Relaxed structures: In0.5Ga0.5As/AlAs0.5625Sb0.4375 on InP(001)

Each layer is strained to the substrate's lattice, and an alloy is one quasirandom cell.

A superlattice of the two layers (Al24As39Ga12In12Sb9), relaxed in r2SCAN:
96
Lattice="8.3226 0 0 0 8.3226 0 0 0 35.1625" pbc="T T T"
Ga 4.186 0.062 0.642
Ga 0.003 4.166 0.606
In 8.295 8.312 0.616
Ga 4.156 4.105 0.657
As 2.068 4.145 1.98
As 6.249 4.223 2.018
As 2.182 0.022 2.051
As 6.138 8.253 2.139
Ga 6.198 6.198 3.527
In 2.107 2.111 3.617
In 6.226 2.117 3.608
In 2.117 6.217 3.572
As 8.203 6.243 4.963
As 0.003 2.072 5.144
As 4.277 6.14 5.086
As 4.17 2.189 5.228
Ga 4.206 4.207 6.625
In 8.287 4.213 6.625
In 4.202 8.285 6.631
In 8.275 8.264 6.639
As 2.191 4.273 8.044
As 6.138 4.172 8.16
As 2.081 8.21 8.163
As 6.235 0.004 8.28
In 2.117 2.117 9.569
Ga 6.201 2.122 9.588
Ga 2.125 6.202 9.565
Ga 6.208 6.214 9.576
As 0.001 6.137 10.88
As 8.215 2.193 10.989
As 4.17 6.241 10.998
As 4.267 2.079 11.11
Ga 4.204 4.201 12.418
Ga 8.275 4.204 12.399
Ga 4.202 8.281 12.438
In 8.292 8.289 12.397
As 2.077 4.173 13.689
As 2.176 8.318 13.817
As 6.24 4.277 13.859
As 6.157 8.206 13.938
In 2.115 2.134 15.318
In 2.093 6.194 15.344
In 6.212 2.099 15.354
Ga 6.224 6.222 15.405
As 0.016 2.105 16.882
As 4.232 6.202 16.89
As 8.246 6.218 16.854
As 4.148 2.113 16.968
Al 0.067 0.008 18.171
Al 4.084 8.302 18.22
Al 4.18 4.175 18.33
Al 8.304 4.151 18.266
As 2.057 4.165 19.638
As 2.056 8.319 19.629
Sb 6.257 0.009 19.714
As 6.267 4.141 19.72
Al 2.067 2.087 21.034
Al 1.999 6.238 20.997
Al 6.247 2.173 21.221
Al 6.352 6.137 21.165
As 0.062 2.096 22.511
As 4.092 2.101 22.506
As 0.075 6.226 22.539
Sb 4.116 6.231 22.575
Al 0.103 0.011 23.893
Al 0.118 4.149 23.916
Al 4.047 0.136 24.009
Al 4.03 4.033 24.033
As 2.034 0.041 25.445
Sb 6.275 0.048 25.443
As 2.033 4.119 25.457
Sb 6.273 4.117 25.452
Al 2.066 6.231 26.775
Al 1.975 2.092 26.894
Al 6.239 6.249 26.987
Al 6.38 2.077 27.111
As 0.085 2.101 28.493
Sb 4.111 2.084 28.473
Sb 0.063 6.23 28.494
Sb 4.085 6.229 28.484
Al 0.13 0.121 29.949
Al 0.041 4.047 30.021
Al 4.014 0.005 30.068
Al 4.133 4.146 30.104
Sb 6.274 0.031 31.445
As 6.267 4.105 31.407
As 2.028 0.046 31.528
As 2.063 4.114 31.48
Al 6.363 6.11 32.836
Al 1.972 6.218 32.802
Al 2.086 2.107 32.961
Al 6.23 2.187 32.974
As 8.313 2.184 34.307
As 0.013 6.133 34.278
Sb 4.16 6.23 34.288
As 4.168 2.101 34.373
